Relaxed structures from a DFT study of CH2 adsorbed on TiN(111), with a full layer of NH in the places of the next N

They can include metastable forms and reference structures, such as a clean host or a free molecule. Learned potentials proposed many of the starting structures, and made any amorphous part.

A slab (CH14N48O12Ti48), relaxed in RPBE with the first 48 atoms held:
123
Lattice="10.4686 0 0 -5.2343 9.066 0 0 0 27.3159" pbc="T T F"
O 1.745 0 5.059
O 6.979 0 5.059
O -0.872 1.512 5.059
O 4.361 1.512 5.059
O 1.745 3.022 5.059
O 6.979 3.022 5.059
O -0.872 4.533 5.059
O 4.361 4.533 5.059
O -3.489 6.044 5.059
O 1.745 6.044 5.059
O -0.872 7.555 5.059
O 4.361 7.555 5.059
Ti 3.489 0 6.02
Ti 8.724 0 6.02
Ti 0.872 1.512 6.02
Ti 6.107 1.512 6.02
Ti -1.745 3.022 6.02
Ti 3.489 3.022 6.02
Ti 0.872 4.533 6.02
Ti 6.107 4.533 6.02
Ti -1.745 6.044 6.02
Ti 3.489 6.044 6.02
Ti -4.361 7.555 6.02
Ti 0.872 7.555 6.02
N 0 0 7.254
N 5.234 0 7.254
N 2.617 1.512 7.254
N 7.852 1.512 7.254
N 0 3.022 7.254
N 5.234 3.022 7.254
N -2.617 4.533 7.254
N 2.617 4.533 7.254
N 0 6.044 7.254
N 5.234 6.044 7.254
N -2.617 7.555 7.254
N 2.617 7.555 7.254
Ti 1.745 0 8.487
Ti 6.979 0 8.487
Ti -0.872 1.512 8.487
Ti 4.361 1.512 8.487
Ti 1.745 3.022 8.487
Ti 6.979 3.022 8.487
Ti -0.872 4.533 8.487
Ti 4.361 4.533 8.487
Ti -3.489 6.044 8.487
Ti 1.745 6.044 8.487
Ti -0.872 7.555 8.487
Ti 4.361 7.555 8.487
N 3.49 0 9.723
N 8.725 0 9.723
N 0.873 1.512 9.723
N 6.106 1.511 9.723
N -1.744 3.024 9.723
N 3.49 3.022 9.723
N 0.872 4.534 9.723
N 6.107 4.534 9.723
N -1.745 6.045 9.723
N 3.49 6.046 9.723
N -4.361 7.556 9.723
N 0.872 7.556 9.723
Ti 0.002 0.002 10.964
Ti 5.234 0.002 10.964
Ti 2.618 1.512 10.964
Ti 7.853 1.513 10.96
Ti 0.002 3.023 10.961
Ti 5.236 3.025 10.961
Ti -2.616 4.536 10.964
Ti 2.618 4.535 10.96
Ti 0 6.047 10.964
Ti 5.236 6.046 10.964
Ti -2.616 7.557 10.967
Ti 2.617 7.557 10.961
N 1.746 0.001 12.194
N 6.98 0.001 12.19
N -0.871 1.513 12.19
N 4.362 1.511 12.19
N 1.745 3.023 12.189
N 6.979 3.024 12.19
N -0.872 4.535 12.191
N 4.363 4.534 12.19
N -3.488 6.046 12.195
N 1.745 6.046 12.19
N -0.873 7.556 12.195
N 4.364 7.556 12.191
Ti 8.725 0.003 13.433
Ti 0.876 1.513 13.44
Ti 6.109 1.517 13.433
Ti -1.741 3.026 13.433
Ti 3.493 3.026 13.433
Ti 0.874 4.536 13.433
Ti 6.11 4.539 13.44
Ti 3.49 6.049 13.434
Ti -1.747 6.055 13.439
Ti -4.353 7.559 13.438
Ti 0.872 7.559 13.44
Ti -1.746 9.064 13.437
N 0.002 0.001 14.52
N 5.234 0.002 14.519
N 2.618 1.512 14.519
N 7.852 1.513 14.518
N 0 3.024 14.521
N 5.235 3.023 14.521
N -2.616 4.536 14.519
N 2.618 4.534 14.518
N -0.001 6.046 14.519
N 5.236 6.046 14.519
N 2.619 7.557 14.521
N -2.616 7.556 14.582
H 5.242 0.018 15.54
H 2.627 1.529 15.54
H 7.849 1.506 15.539
H -0.002 3.015 15.541
H 5.231 3.017 15.542
H 2.614 4.527 15.539
H 7.861 4.508 15.539
H 0.007 6.017 15.54
H 5.205 6.04 15.539
H 2.613 7.55 15.542
H 5.206 9.061 15.54
C -2.617 7.555 16.036
H -3.131 6.667 16.449
H -1.591 7.555 16.451
H -3.131 8.444 16.45
